Relaxed crystal structures

Y2CuSe (Cmcm), relaxed in r2SCAN+rVV10:
{"group": "Cmcm", "cell": {"a": 3.956, "b": 22.68, "c": 4.065}, "sites": [["Y", "4c", 0, 0.066, 0.25], ["Y", "4c", 0, 0.3211, 0.25], ["Cu", "4c", 0, 0.4626, 0.25], ["Se", "4c", 0, 0.1934, 0.25]]}

Sm2CuS (Cmcm), relaxed in r2SCAN+rVV10:
{"group": "Cmcm", "cell": {"a": 3.951, "b": 23.088, "c": 4.007}, "sites": [["Sm", "4c", 0, 0.0701, 0.25], ["Sm", "4c", 0, 0.313, 0.25], ["Cu", "4c", 0, 0.4647, 0.25], ["S", "4c", 0, 0.1921, 0.25]]}

CuScSe2 (C2/m), relaxed in r2SCAN+rVV10:
{"group": "C2/m", "cell": {"a": 14.215, "b": 3.882, "c": 6.673, "beta": 117.46}, "sites": [["Cu", "4i", 0.0616, 0, 0.3965], ["Sc", "4i", 0.2574, 0, 0.2661], ["Se", "4i", 0.1295, 0, 0.8052], ["Se", "4i", 0.3744, 0, 0.7173]]}

CuScSe2 (Pnma), relaxed in r2SCAN+rVV10:
{"group": "Pnma", "cell": {"a": 13.27, "b": 3.899, "c": 6.332}, "sites": [["Sc", "4c", 0.1307, 0.25, -0.019], ["Cu", "4c", 0.4509, 0.25, 0.1214], ["Se", "4c", 0.2857, 0.25, 0.2648], ["Se", "4c", 0.4543, 0.25, 0.7373]]}

NaCuS2 (Pnnm), relaxed in r2SCAN+rVV10:
{"group": "Pnnm", "cell": {"a": 6.478, "b": 7.063, "c": 3.342}, "sites": [["Na", "2a", 0, 0, 0], ["Cu", "2d", 0, 0.5, 0.5], ["S", "4g", 0.1689, 0.3657, 0]]}

NaCuS2 (P21/c), relaxed in r2SCAN+rVV10:
{"group": "P2_1/c", "cell": {"a": 5.091, "b": 5.082, "c": 12.301, "beta": 100.52}, "sites": [["Na", "4e", 0.1881, 0.7821, 0.438], ["Cu", "4e", 0.257, 0.1422, 0.2504], ["S", "4e", 0.9463, 0.292, 0.3473], ["S", "4e", 0.645, 0.9889, 0.3504]]}

CuScSe2 (I-42d), relaxed in r2SCAN+rVV10:
{"group": "I-42d", "cell": {"a": 5.695, "c": 11.788}, "sites": [["Cu", "4a", 0, 0, 0], ["Sc", "4b", 0, 0, 0.5], ["Se", "8d", 0.228, 0.25, 0.125]]}
